Relaxed point defects in La2MgO4 (Cmce)

Each is one defect in a periodic cell, named by the atoms that it adds and removes. Nearby atoms may have rearranged, and its site needn't be the most stable one. Unless it was free, the lattice is the bulk crystal's, which may come from another functional.

O in place of one Mg atom (La24Mg11O49, charge -2), loosely relaxed in r2SCAN:
84
Lattice="0 0 -11.1994 8.2654 6.2348 -5.5997 8.2654 -6.2348 -5.5997" pbc="T T T"
O 15.127 -0.147 -20.962
Mg 13.787 -0.038 -19.539
O 15.19 0.001 -18.164
O 12.428 0.249 -18.148
O 11.202 -2.244 -17.129
La 13.784 -1.738 -16.848
Mg 11.049 -0.058 -16.78
La 13.868 1.755 -16.768
La 8.292 1.673 -16.738
O 10.685 2.207 -16.596
O 8.596 -3.831 -16.431
O 6.915 -0.166 -15.37
O 9.675 -0.218 -15.371
O 12.412 -0.202 -15.363
O 15.198 -0.299 -15.344
O 8.208 2.209 -14.311
La 8.273 -4.628 -14.202
O 5.636 -4.056 -14.203
La 10.995 1.749 -14.135
Mg 13.777 -0.23 -13.987
Mg 8.295 0.001 -13.973
La 5.531 1.685 -14.031
La 8.303 4.527 -13.96
La 5.567 -1.745 -13.928
La 10.962 -1.736 -13.866
O 8.384 -2.238 -13.656
O 5.456 3.997 -13.684
O 10.745 4.034 -13.594
O 14.467 1.549 -13.346
O 4.172 0.2 -12.567
O 6.929 0.183 -12.58
O 9.694 0.222 -12.593
O 15.197 0.435 -12.587
O 12.467 -0.106 -12.525
O 5.761 -2.193 -11.628
O 8.446 3.99 -11.484
O 10.819 -2.271 -11.448
La 8.281 -1.783 -11.232
La 2.566 -1.663 -11.191
La 13.961 -1.724 -11.151
Mg 5.537 -0.068 -11.185
Mg 11.051 -0.036 -11.174
La 2.652 1.656 -11.111
La 8.276 1.678 -11.116
La 13.753 1.674 -11.002
O 11.221 2.175 -10.863
O 8.108 -4.071 -10.774
O 5.695 2.213 -10.839
O 4.149 -0.277 -9.787
O 6.895 -0.165 -9.757
O 9.649 -0.13 -9.807
O 12.386 -0.203 -9.721
O 1.41 -0.125 -9.715
O 4.71 -3.536 -9.261
O 11.013 -4.047 -8.666
O 3.021 2.207 -8.671
O 8.45 2.193 -8.659
La 5.517 1.711 -8.454
La 8.523 -4.551 -8.39
Mg 8.295 -0.027 -8.393
La 10.996 1.693 -8.397
La 5.57 -1.728 -8.311
La 11.057 -1.731 -8.334
Mg 2.787 -0.033 -8.349
La 8.315 4.502 -8.272
O 8.295 -2.206 -8.121
O 11.142 3.991 -8.091
O 5.76 3.989 -8.006
O 4.169 0.023 -6.978
O 9.682 0.02 -6.998
O 6.908 0.219 -6.99
O 1.403 0.336 -6.961
O 8.127 3.897 -5.923
O 5.63 -2.231 -5.824
La 8.283 -1.677 -5.659
La 2.73 -1.77 -5.636
Mg 5.54 -0.057 -5.577
Mg 0.029 -0.011 -5.561
La 2.837 1.676 -5.518
O 5.4 2.2 -5.268
O 1.453 -0.174 -4.206
O 4.18 -0.178 -4.175
Mg 2.831 -0.107 -2.779
O 1.432 0.006 -1.423

O in place of one Mg atom (La24Mg11O49, charge +1, atomic moments summing to 0.9 μB), loosely relaxed in r2SCAN:
84
Lattice="0 0 -11.1994 8.2654 6.2348 -5.5997 8.2654 -6.2348 -5.5997" pbc="T T T"
O 15.088 -0.182 -20.974
Mg 13.744 -0.02 -19.574
O 15.146 0.148 -18.204
O 12.394 0.173 -18.171
O 10.989 -2.21 -17.112
La 13.759 -1.714 -16.888
Mg 11.021 -0.006 -16.791
La 13.77 1.717 -16.78
La 8.257 1.661 -16.704
O 8.255 -3.858 -16.439
O 11.094 2.21 -16.435
O 6.892 -0.152 -15.401
O 12.378 -0.228 -15.371
O 15.168 -0.157 -15.391
O 9.635 -0.136 -15.403
O 5.461 -4.004 -14.28
O 11.074 -4.004 -14.282
O 8.253 2.238 -14.289
La 8.265 -4.577 -14.14
Mg 13.773 -0.057 -14.047
Mg 8.264 0.028 -14.002
La 5.469 1.713 -14.049
La 11.066 1.712 -14.047
La 8.268 4.574 -14.043
La 5.552 -1.712 -13.929
La 10.969 -1.713 -13.926
O 8.276 -2.215 -13.687
O 5.425 4.002 -13.7
O 11.091 4.001 -13.701
O 6.844 0.174 -12.622
O 9.684 0.173 -12.622
O 15.38 0.193 -12.567
O 3.973 0.166 -12.534
O 12.556 0.17 -12.534
O 5.514 -2.207 -11.52
O 11.047 -2.208 -11.518
O 8.261 4.017 -11.466
La 8.256 -1.679 -11.283
La 2.7 -1.725 -11.18
La 13.818 -1.725 -11.18
Mg 5.469 0.004 -11.199
Mg 11.058 0.004 -11.2
La 8.266 1.713 -11.182
Mg 8.264 6.179 -11.225
La 2.712 1.739 -11.049
La 13.818 1.74 -11.049
O 8.271 -3.999 -10.93
O 5.45 2.224 -10.895
O 11.064 2.223 -10.897
O 1.439 -0.17 -9.774
O 4.162 -0.178 -9.759
O 9.644 -0.158 -9.832
O 12.367 -0.164 -9.758
O 6.882 -0.144 -9.83
O 8.272 2.173 -8.785
La 8.263 -4.406 -8.65
O 5.608 -4.068 -8.702
O 10.909 -4.069 -8.699
La 5.519 1.711 -8.465
La 11.012 1.709 -8.468
Mg 2.785 -0.021 -8.374
Mg 8.265 0.02 -8.435
La 8.265 4.41 -8.449
La 5.532 -1.71 -8.345
La 11.002 -1.71 -8.349
O 8.259 -2.161 -8.164
O 10.866 4.056 -8.052
O 5.682 4.055 -8.048
O 1.385 0.149 -7.001
O 4.136 0.176 -6.973
O 6.883 0.19 -7.014
O 9.647 0.192 -7.015
O 8.264 -6.205 -6.144
O 5.523 -2.21 -5.912
O 8.287 3.865 -5.949
La 2.768 -1.717 -5.689
La 8.267 -1.671 -5.678
Mg 5.509 -0.008 -5.592
La 2.757 1.716 -5.581
O 5.461 2.209 -5.236
O 1.358 -0.165 -4.19
O 4.148 -0.212 -4.174
Mg 2.754 -0.053 -2.847
O 1.149 0.197 -1.369

O in place of one Mg atom (La24Mg11O49, charge -1, atomic moments summing to 0.9 μB), loosely relaxed in r2SCAN:
84
Lattice="0 0 -11.1994 8.2654 6.2348 -5.5997 8.2654 -6.2348 -5.5997" pbc="T T T"
O 15.202 -0.139 -20.976
Mg 13.808 -0.028 -19.523
O 15.194 0.004 -18.156
O 12.425 0.251 -18.163
O 11.223 -2.243 -17.142
La 13.777 -1.743 -16.837
Mg 11.048 -0.053 -16.784
La 13.856 1.755 -16.752
La 8.288 1.671 -16.737
O 10.685 2.197 -16.625
O 8.616 -3.827 -16.387
O 6.916 -0.165 -15.369
O 9.679 -0.225 -15.367
O 12.414 -0.183 -15.373
O 15.199 -0.294 -15.344
O 8.215 2.188 -14.297
O 5.697 -4.069 -14.211
La 8.278 -4.562 -14.123
La 10.983 1.75 -14.135
Mg 13.775 -0.217 -13.996
Mg 8.296 0 -13.966
La 5.537 1.678 -14.026
La 5.574 -1.74 -13.928
La 10.969 -1.729 -13.868
La 8.287 4.489 -13.895
O 5.497 4.007 -13.692
O 8.374 -2.217 -13.628
O 10.714 4.057 -13.599
O 4.173 0.193 -12.579
O 6.928 0.178 -12.57
O 9.695 0.221 -12.581
O 15.201 0.45 -12.6
O 12.47 -0.101 -12.54
O 5.728 -2.188 -11.622
O 8.441 3.983 -11.456
O 10.848 -2.265 -11.439
La 8.285 -1.776 -11.223
La 13.945 -1.754 -11.195
La 2.606 -1.702 -11.237
Mg 5.523 -0.065 -11.187
Mg 11.07 -0.036 -11.179
La 2.659 1.672 -11.125
La 8.273 1.671 -11.113
La 13.764 1.693 -11.02
O 11.243 2.176 -10.858
O 8.113 -4.067 -10.793
O 5.673 2.204 -10.831
O 4.079 -0.263 -9.809
O 9.68 -0.133 -9.792
O 1.331 -0.161 -9.728
O 6.875 -0.168 -9.749
O 12.463 -0.204 -9.748
O 4.685 -3.517 -9.26
O 11.02 -4.044 -8.653
O 2.969 2.186 -8.668
O 8.456 2.183 -8.664
La 5.505 1.705 -8.452
La 8.528 -4.547 -8.403
Mg 8.295 -0.032 -8.389
La 10.988 1.694 -8.393
La 5.572 -1.738 -8.297
La 11.074 -1.734 -8.329
Mg 2.769 -0.03 -8.333
La 8.313 4.492 -8.284
O 8.285 -2.208 -8.13
O 11.142 3.989 -8.091
O 5.729 3.989 -8.028
O 6.203 -4.673 -7.763
O 4.172 0.015 -6.989
O 9.68 0.007 -6.997
O 6.908 0.226 -6.989
O 1.401 0.331 -6.956
O 8.076 3.885 -5.956
O 5.637 -2.226 -5.839
La 8.286 -1.682 -5.654
La 2.739 -1.768 -5.625
Mg 5.539 -0.052 -5.577
Mg 0.027 -0.001 -5.553
La 2.844 1.681 -5.516
O 5.379 2.193 -5.284
O 1.451 -0.166 -4.2
O 4.175 -0.185 -4.18
Mg 2.83 -0.101 -2.78
O 1.429 -0.004 -1.41

La in place of one O atom (La25Mg12O47, charge +1), loosely relaxed in r2SCAN:
84
Lattice="0 0 -11.1994 8.2654 6.2348 -5.5997 8.2654 -6.2348 -5.5997" pbc="T T T"
O 15.165 0.192 -21.128
Mg 13.786 -0.109 -19.604
O 13.347 2.253 -19.513
O 15.18 0.136 -18.28
O 12.409 -0.068 -18.188
La 13.734 1.714 -16.912
O 11.103 -2.172 -16.825
La 13.761 -1.725 -16.819
Mg 11.076 0.021 -16.767
Mg 8.334 5.894 -16.828
O 11.203 2.185 -16.703
La 8.527 -1.623 -16.45
O 15.16 -0.188 -15.511
O 6.876 -0.119 -15.356
O 12.428 -0.051 -15.354
O 9.699 0.058 -15.342
O 8.25 2.222 -14.314
O 10.99 -4.084 -14.128
La 5.481 1.744 -14.126
La 11.042 1.674 -14.077
La 8.356 -4.48 -13.964
La 11.13 -1.747 -13.972
Mg 13.834 0.162 -14.015
La 8.245 4.476 -13.963
La 5.55 -1.662 -13.901
Mg 8.284 0.155 -13.949
O 8.403 -2.089 -13.773
O 5.701 4.024 -13.79
O 11.135 3.977 -13.843
O 15.271 -0.003 -12.707
O 4.105 0.129 -12.578
O 6.891 0.162 -12.583
O 9.647 0.254 -12.533
O 12.431 0.291 -12.55
O 11.148 -2.165 -11.618
O 5.504 -2.162 -11.466
O 8.276 3.985 -11.485
La 8.256 -1.634 -11.372
O 8.411 -4.001 -11.298
La 13.762 -1.666 -11.345
Mg 8.271 6.072 -11.317
La 2.905 -1.747 -11.197
Mg 10.989 -0.119 -11.165
Mg 5.536 0.048 -11.182
La 2.839 1.724 -11.036
La 8.275 1.714 -11.033
O 5.572 2.198 -10.865
La 13.237 1.811 -10.715
O 10.881 2.237 -10.662
O 1.412 -0.234 -9.85
O 12.373 -0.265 -9.764
O 6.916 -0.228 -9.772
O 4.18 -0.1 -9.767
O 9.636 -0.338 -9.746
La 8.352 -4.542 -9.025
O 5.767 -4.019 -8.882
O 11.217 -4.005 -8.876
O 8.208 2.168 -8.595
La 5.471 -1.767 -8.385
Mg 2.772 -0.056 -8.416
La 5.567 1.653 -8.401
La 8.227 4.492 -8.408
La 11.007 -1.731 -8.277
Mg 8.265 -0.211 -8.322
La 10.874 1.787 -8.208
O 5.42 4.006 -8.145
O 8.417 -2.379 -7.945
O 10.645 4.151 -7.921
O 1.402 -0.033 -7.046
O 4.128 0.14 -6.984
O 6.866 0.052 -6.981
O 9.645 0.145 -6.935
La 7.534 -3.985 -6.285
O 5.231 -2.287 -6.022
O 8.163 3.97 -5.867
La 2.736 -1.68 -5.701
La 2.882 1.756 -5.689
Mg 5.503 -0.179 -5.601
La 8.134 1.672 -5.571
O 5.503 2.209 -5.383
O 1.381 -0.136 -4.252
O 4.125 -0.304 -4.167
Mg 2.711 0.064 -2.768
O 1.254 0.7 -1.349

La in place of one O atom (La25Mg12O47, charge +3, atomic moments summing to 1.1 μB), loosely relaxed in r2SCAN:
84
Lattice="0 0 -11.1994 8.2654 6.2348 -5.5997 8.2654 -6.2348 -5.5997" pbc="T T T"
O 15.161 0.297 -21.138
Mg 13.787 -0.089 -19.603
O 13.293 2.268 -19.551
O 15.178 0.201 -18.274
O 12.42 -0.067 -18.173
La 13.731 1.692 -16.87
O 11.095 -2.181 -16.799
La 13.783 -1.732 -16.807
Mg 11.08 0.02 -16.756
Mg 8.335 5.891 -16.802
O 11.15 2.178 -16.704
La 8.442 -1.526 -16.579
O 15.182 -0.148 -15.498
O 6.889 -0.058 -15.381
O 9.689 -0.047 -15.345
O 12.437 0.031 -15.347
O 8.394 2.211 -14.312
O 10.941 -4.086 -14.14
La 5.45 1.743 -14.125
La 10.975 1.673 -14.064
La 11.156 -1.751 -14.007
Mg 8.27 0.131 -13.963
Mg 13.843 0.178 -14.012
La 8.239 4.457 -13.955
La 8.37 -4.515 -13.938
La 5.556 -1.657 -13.88
O 8.195 -2.133 -13.821
O 5.75 4.032 -13.809
O 11.217 3.968 -13.834
O 15.235 -0.03 -12.659
O 4.096 0.143 -12.577
O 6.873 0.198 -12.598
O 9.627 0.158 -12.538
O 12.419 0.34 -12.537
O 11.238 -2.189 -11.67
O 8.214 3.989 -11.488
O 5.503 -2.179 -11.436
La 8.21 -1.628 -11.405
O 8.482 -3.992 -11.337
La 13.757 -1.683 -11.345
Mg 8.269 6.056 -11.319
La 2.924 -1.751 -11.164
Mg 10.974 -0.213 -11.177
Mg 5.532 0.074 -11.183
La 8.285 1.724 -11.066
La 2.851 1.706 -11.047
O 5.541 2.204 -10.871
La 13.12 1.789 -10.696
O 10.822 2.257 -10.645
O 9.629 -0.427 -9.751
O 12.367 -0.288 -9.763
O 1.412 -0.233 -9.843
O 6.921 -0.216 -9.782
O 4.183 -0.067 -9.769
La 8.484 -4.491 -9.097
O 11.197 -4.012 -8.897
O 5.985 -4.002 -8.727
O 8.221 2.155 -8.604
La 5.487 -1.735 -8.375
Mg 2.777 -0.061 -8.42
La 5.577 1.666 -8.417
La 8.215 4.509 -8.403
Mg 8.274 -0.143 -8.349
La 11.017 -1.728 -8.247
O 5.418 4.026 -8.203
La 10.837 1.821 -8.15
O 10.615 4.165 -7.873
O 8.454 -2.419 -7.804
O 1.403 -0.066 -7.051
O 6.897 0.046 -6.976
O 4.145 0.103 -6.993
O 9.633 0.112 -6.915
La 7.395 -4.08 -6.432
O 5.449 -2.314 -5.968
O 8.107 3.983 -5.82
La 2.729 -1.648 -5.697
La 2.918 1.767 -5.725
Mg 5.513 -0.137 -5.6
La 8.141 1.734 -5.569
O 5.498 2.187 -5.401
O 1.386 -0.166 -4.256
O 4.135 -0.339 -4.168
Mg 2.709 0.02 -2.763
O 1.213 0.714 -1.358

La in place of one O atom (La25Mg12O47, charge +5), loosely relaxed in r2SCAN:
84
Lattice="0 0 -11.1994 8.2654 6.2348 -5.5997 8.2654 -6.2348 -5.5997" pbc="T T T"
O 15.229 0.452 -21.065
Mg 13.775 -0.072 -19.61
O 13.344 2.204 -19.629
O 12.37 -0.249 -18.178
O 15.16 0.131 -18.234
O 10.225 -2.627 -16.931
La 13.723 1.751 -16.887
La 13.876 -1.685 -16.848
Mg 11.072 0.119 -16.768
Mg 8.277 5.925 -16.771
La 8.239 1.883 -16.719
O 11.214 2.17 -16.685
La 8.283 -1.191 -16.649
O 12.407 -0.372 -15.409
O 15.172 -0.102 -15.447
O 6.86 0.15 -15.34
O 9.707 0.062 -15.346
O 8.414 2.263 -14.313
La 11.068 1.732 -14.05
O 8.209 -2.211 -13.987
La 5.592 -1.711 -13.967
La 10.986 -1.727 -13.974
Mg 13.788 0.089 -14.004
Mg 8.282 0.234 -13.961
La 5.445 1.751 -14.047
O 5.818 4.033 -13.916
La 8.299 4.459 -13.924
La 8.362 -4.584 -13.811
O 10.931 3.992 -13.751
O 4.131 0.072 -12.579
O 9.617 0.12 -12.553
O 12.384 0.129 -12.59
O 6.914 0.213 -12.576
O 15.209 0.516 -12.593
O 11.053 -2.214 -11.583
O 5.59 -2.186 -11.539
La 8.236 -1.623 -11.383
O 8.237 4.02 -11.443
O 8.309 -4.011 -11.289
La 13.662 -1.779 -11.293
Mg 8.272 6.065 -11.282
La 2.939 -1.76 -11.24
Mg 10.965 -0.156 -11.175
Mg 5.572 -0.05 -11.186
La 8.303 1.714 -11.094
La 3.042 1.597 -10.989
La 13.333 1.641 -10.954
O 5.439 2.217 -10.895
O 10.958 2.196 -10.819
O 4.21 -0.252 -9.763
O 12.385 -0.272 -9.791
O 6.917 -0.208 -9.763
O 1.406 -0.03 -9.836
O 9.63 -0.327 -9.737
La 8.319 -4.583 -9.069
O 5.366 -4.027 -8.882
O 11.178 -4.029 -8.854
O 8.277 2.178 -8.673
O 2.964 2.138 -8.483
Mg 2.807 -0.136 -8.385
Mg 8.265 0.078 -8.383
La 5.524 1.709 -8.39
La 8.221 4.458 -8.398
La 5.614 -1.764 -8.309
La 10.915 -1.747 -8.298
La 10.948 1.776 -8.332
O 5.73 4.054 -8.059
O 8.172 -2.446 -7.942
O 10.648 4.096 -7.942
O 4.187 -0.134 -6.966
O 1.416 0.053 -7
O 6.915 0.216 -6.939
O 9.637 0.171 -6.942
La 8.083 -3.944 -6.176
O 8.043 4.076 -5.852
O 6.096 -2.485 -5.721
La 2.858 1.74 -5.681
La 2.697 -1.679 -5.647
Mg 5.491 0.084 -5.558
O 5.326 2.17 -5.443
O 4.14 -0.379 -4.179
O 1.371 -0.136 -4.233
Mg 2.724 0.026 -2.767
O 1.289 0.582 -1.339

La in place of one O atom (La25Mg12O47, charge -1), loosely relaxed in r2SCAN:
84
Lattice="0 0 -11.1994 8.2654 6.2348 -5.5997 8.2654 -6.2348 -5.5997" pbc="T T T"
O 15.171 0.189 -21.057
Mg 13.78 -0.095 -19.581
O 13.394 2.228 -19.526
O 12.398 -0.063 -18.181
O 15.161 0.121 -18.23
La 13.745 1.721 -16.863
La 13.749 -1.721 -16.787
Mg 11.082 0.04 -16.756
O 11.179 2.192 -16.754
Mg 8.287 5.89 -16.783
O 11.19 -2.154 -16.684
La 8.615 -1.662 -16.388
O 6.899 -0.122 -15.368
O 12.448 -0.074 -15.362
O 15.204 -0.08 -15.436
O 9.714 0.129 -15.327
O 8.139 2.233 -14.297
O 11.066 -4.096 -14.127
La 5.503 1.742 -14.1
La 11.104 1.704 -14.069
La 8.34 -4.473 -13.95
La 11.133 -1.757 -13.984
Mg 13.832 0.177 -13.992
La 5.613 -1.697 -13.923
Mg 8.296 0.17 -13.937
La 8.254 4.477 -13.927
O 8.441 -2.093 -13.764
O 5.645 4.036 -13.794
O 10.967 3.98 -13.78
O 15.183 -0.002 -12.601
O 4.124 0.065 -12.596
O 6.889 0.151 -12.597
O 12.399 0.212 -12.554
O 9.638 0.283 -12.517
O 11.149 -2.184 -11.569
O 5.647 -2.177 -11.43
O 8.252 4.014 -11.448
O 8.452 -4.018 -11.292
La 8.239 -1.659 -11.282
La 13.744 -1.691 -11.332
Mg 8.28 6.12 -11.282
La 2.848 -1.712 -11.236
Mg 10.981 -0.119 -11.166
Mg 5.523 0.065 -11.205
La 2.78 1.762 -11.139
La 8.286 1.719 -11.036
O 5.477 2.211 -10.942
La 13.285 1.762 -10.764
O 10.908 2.238 -10.706
O 12.365 -0.26 -9.751
O 1.395 -0.226 -9.835
O 4.168 -0.177 -9.795
O 6.905 0.012 -9.806
O 9.65 -0.254 -9.738
La 8.52 -4.478 -8.963
O 5.379 -4.029 -8.835
O 8.313 2.213 -8.561
O 8.013 -2.261 -8.518
La 5.56 -1.785 -8.405
Mg 8.242 -0.153 -8.357
Mg 2.769 -0.067 -8.428
La 5.518 1.651 -8.441
La 8.255 4.544 -8.36
La 11.013 -1.739 -8.265
La 10.886 1.77 -8.242
O 5.462 3.999 -8.175
O 10.736 4.102 -7.997
O 1.399 0.009 -7.042
O 4.136 0.108 -6.998
O 6.871 0.146 -6.996
O 9.65 0.004 -6.949
La 7.622 -3.931 -6.289
O 5.271 -2.297 -6.004
O 8.171 3.959 -5.839
La 2.753 -1.696 -5.707
La 2.886 1.734 -5.699
Mg 5.53 -0.197 -5.617
La 8.145 1.656 -5.572
O 5.481 2.209 -5.374
O 1.436 -0.148 -4.28
O 4.17 -0.293 -4.179
O 2.909 2.195 -3.194
Mg 2.758 -0.033 -2.795
O 1.286 0.349 -1.383

La in place of one O atom (La25Mg12O47, charge +2, atomic moments summing to 0.5 μB), loosely relaxed in r2SCAN:
84
Lattice="0 0 -11.1994 8.2654 6.2348 -5.5997 8.2654 -6.2348 -5.5997" pbc="T T T"
O 15.16 0.212 -21.131
Mg 13.786 -0.109 -19.596
O 13.325 2.258 -19.49
O 15.18 0.173 -18.276
O 12.415 -0.091 -18.172
La 13.736 1.704 -16.891
O 11.061 -2.181 -16.8
La 13.779 -1.729 -16.816
Mg 11.078 0.02 -16.758
Mg 8.339 5.897 -16.822
O 11.188 2.174 -16.699
La 8.498 -1.585 -16.507
O 15.174 -0.175 -15.506
O 6.888 -0.115 -15.376
O 9.696 -0.002 -15.343
O 12.437 -0.001 -15.348
O 8.32 2.21 -14.317
O 10.95 -4.08 -14.148
La 5.471 1.739 -14.129
La 11.005 1.668 -14.063
La 8.346 -4.499 -13.955
La 11.137 -1.748 -13.987
Mg 8.281 0.136 -13.957
Mg 13.844 0.174 -14.007
La 8.242 4.465 -13.971
La 5.562 -1.665 -13.894
O 11.151 3.979 -13.882
O 8.357 -2.111 -13.791
O 5.729 4.022 -13.794
O 15.271 -0.013 -12.686
O 4.099 0.135 -12.576
O 6.883 0.161 -12.596
O 9.639 0.221 -12.53
O 12.434 0.317 -12.539
O 11.182 -2.169 -11.636
O 8.237 3.983 -11.494
O 5.496 -2.168 -11.432
La 8.248 -1.633 -11.387
O 8.446 -3.998 -11.325
La 13.76 -1.663 -11.346
Mg 8.273 6.06 -11.321
La 2.911 -1.762 -11.172
Mg 10.989 -0.144 -11.164
Mg 5.537 0.055 -11.186
La 2.858 1.711 -11.05
La 8.28 1.714 -11.04
O 5.546 2.2 -10.878
La 13.197 1.819 -10.683
O 10.848 2.248 -10.64
O 1.414 -0.2 -9.858
O 12.371 -0.269 -9.754
O 6.921 -0.21 -9.779
O 4.18 -0.074 -9.773
O 9.635 -0.38 -9.744
La 8.419 -4.523 -9.057
O 11.22 -4.005 -8.89
O 5.918 -4.012 -8.785
O 8.21 2.16 -8.589
La 5.471 -1.751 -8.405
Mg 2.77 -0.042 -8.424
La 5.578 1.66 -8.406
La 8.223 4.491 -8.408
La 11.011 -1.726 -8.264
Mg 8.267 -0.192 -8.33
La 10.856 1.803 -8.172
O 5.423 4.016 -8.172
O 8.415 -2.383 -7.87
O 10.626 4.163 -7.888
O 1.398 -0.054 -7.056
O 6.878 0.038 -6.975
O 4.131 0.147 -6.994
O 9.633 0.134 -6.918
La 7.44 -4.017 -6.367
O 5.242 -2.297 -6.058
O 8.152 3.979 -5.841
La 2.741 -1.676 -5.713
La 2.897 1.765 -5.706
Mg 5.502 -0.173 -5.606
La 8.132 1.703 -5.568
O 5.514 2.204 -5.384
O 1.388 -0.156 -4.258
O 4.134 -0.329 -4.166
Mg 2.714 0.037 -2.769
O 1.231 0.74 -1.353

La in place of one O atom (La25Mg12O47, charge +4, atomic moments summing to 0.4 μB), loosely relaxed in r2SCAN:
84
Lattice="0 0 -11.1994 8.2654 6.2348 -5.5997 8.2654 -6.2348 -5.5997" pbc="T T T"
O 15.167 0.591 -21.23
Mg 13.78 0.009 -19.634
O 13.214 2.28 -19.598
O 15.189 0.235 -18.325
O 12.428 -0.041 -18.18
La 13.729 1.68 -16.873
O 11.158 -2.182 -16.798
La 13.779 -1.728 -16.823
Mg 11.079 0.022 -16.759
Mg 8.346 5.882 -16.784
O 11.112 2.183 -16.71
La 8.394 -1.488 -16.639
O 15.174 -0.076 -15.517
O 9.685 -0.05 -15.354
O 6.884 0.053 -15.37
O 12.438 0.071 -15.355
O 8.44 2.199 -14.207
O 11.002 -4.111 -14.115
La 11.171 -1.754 -14.051
La 5.438 1.742 -14.108
La 10.957 1.663 -14.069
Mg 8.271 0.113 -13.968
Mg 13.84 0.15 -14.018
La 8.223 4.433 -13.965
La 8.429 -4.521 -13.942
O 8.089 -2.166 -13.91
La 5.575 -1.669 -13.91
O 5.767 4.059 -13.884
O 11.288 3.941 -13.794
O 15.227 -0.178 -12.666
O 4.088 0.143 -12.577
O 6.867 0.177 -12.603
O 9.621 0.083 -12.544
O 12.416 0.352 -12.536
O 11.294 -2.214 -11.712
O 8.174 4.026 -11.454
O 8.515 -3.991 -11.352
O 5.501 -2.197 -11.418
La 8.179 -1.625 -11.428
La 13.746 -1.703 -11.332
Mg 8.249 6.108 -11.336
Mg 10.959 -0.296 -11.19
Mg 5.529 0.069 -11.19
La 2.942 -1.753 -11.143
La 2.846 1.711 -11.053
La 8.27 1.741 -11.108
O 5.563 2.197 -10.908
La 12.953 1.823 -10.727
O 10.708 2.291 -10.642
O 9.624 -0.509 -9.759
O 12.376 -0.271 -9.791
O 1.414 -0.234 -9.816
O 6.919 -0.238 -9.787
O 4.194 -0.073 -9.768
La 8.572 -4.426 -9.121
O 11.184 -4.021 -8.916
O 6.026 -4.005 -8.59
O 8.194 2.141 -8.603
La 8.184 4.521 -8.471
La 5.526 -1.705 -8.353
Mg 2.8 -0.094 -8.412
Mg 8.283 -0.076 -8.376
La 5.574 1.679 -8.44
O 5.409 4.031 -8.282
La 11.037 -1.716 -8.233
La 10.797 1.862 -8.106
O 10.536 4.183 -7.826
O 8.523 -2.481 -7.722
O 1.416 -0.073 -7.043
O 4.17 -0.01 -6.976
O 6.902 0.02 -6.986
O 9.637 0.107 -6.928
La 7.313 -4.203 -6.49
La 2.956 1.77 -5.758
O 5.865 -2.405 -5.714
La 2.657 -1.615 -5.687
Mg 5.529 -0.09 -5.576
O 8.021 3.984 -5.561
La 8.152 1.746 -5.525
O 5.451 2.153 -5.452
O 1.372 -0.159 -4.255
O 4.126 -0.391 -4.172
Mg 2.699 -0.008 -2.753
O 1.193 0.703 -1.351

La in place of one O atom (La25Mg12O47, charge -2, atomic moments summing to 0.6 μB), loosely relaxed in r2SCAN:
84
Lattice="0 0 -11.1994 8.2654 6.2348 -5.5997 8.2654 -6.2348 -5.5997" pbc="T T T"
O 15.17 -0.185 -20.982
Mg 13.748 -0.041 -19.532
O 15.144 0.073 -18.188
O 12.34 0.2 -18.124
O 11.182 -2.341 -17.141
La 13.859 -1.799 -16.827
Mg 11.042 -0.435 -16.823
La 13.686 1.749 -16.642
O 8.184 -4.073 -16.537
La 9.688 1.711 -15.574
O 11.879 2.914 -15.575
O 7.124 0.062 -15.549
O 15.094 -0.108 -15.415
O 12.244 -0.021 -15.316
O 7.485 2.868 -15.242
O 5.479 -4.119 -14.234
La 5.626 1.734 -14.196
La 8.189 -4.586 -14.09
La 5.478 -1.794 -13.99
Mg 8.31 -0.298 -13.967
Mg 13.776 -0.077 -13.975
La 11.124 -1.736 -13.833
La 8.308 4.486 -13.814
O 8.098 -2.275 -13.749
O 5.401 4.021 -13.575
La 11.454 1.903 -13.387
O 10.676 4.178 -13.367
O 6.91 0.267 -12.715
O 4.122 0.047 -12.596
O 15.153 0.047 -12.588
O 12.478 -0.08 -12.455
O 9.659 -0.042 -12.536
O 5.694 -2.207 -11.637
O 10.866 -2.267 -11.361
La 2.658 -1.741 -11.418
La 8.237 -1.83 -11.252
Mg 5.543 -0.063 -11.275
O 8.184 3.999 -11.3
Mg 8.236 -6.076 -11.188
La 13.91 -1.691 -11.194
Mg 11.026 -0.185 -11.103
La 2.819 1.616 -11.136
La 8.314 1.624 -11.109
La 13.873 1.726 -11.078
O 5.511 2.115 -10.919
O 10.988 2.113 -10.892
O 8.069 -4.036 -10.824
O 6.924 -0.298 -9.884
O 12.431 -0.311 -9.75
O 1.378 -0.166 -9.819
O 4.127 -0.207 -9.805
O 9.686 -0.134 -9.704
O 2.893 2.176 -8.666
O 8.227 2.152 -8.711
La 5.359 1.693 -8.547
La 8.286 4.559 -8.544
La 8.182 -4.513 -8.392
La 11.083 -1.865 -8.388
La 5.352 -1.748 -8.446
Mg 8.264 -0.227 -8.421
Mg 2.684 -0.071 -8.361
La 10.958 1.64 -8.42
O 5.754 -4.075 -8.338
O 5.489 4.028 -8.349
O 11.047 4.041 -8.339
O 8.513 -2.253 -8.142
O 6.754 -0.126 -7.18
O 4.088 -0.074 -6.99
O 1.313 0.404 -7.007
O 9.525 0.141 -6.79
La 7.704 1.944 -6.301
O 8.43 4.223 -6.26
La 8.169 -1.743 -5.683
O 5.266 2.165 -5.736
Mg 5.52 -0.112 -5.638
La 2.839 1.687 -5.601
O 5.615 -2.199 -5.489
La 2.774 -1.742 -5.481
O 1.4 -0.074 -4.234
O 4.238 -0.092 -4.183
O 2.975 2.176 -3.169
Mg 2.803 0.122 -2.838
O 1.413 0.343 -1.453
Mg 0.039 -0.025 -0.048
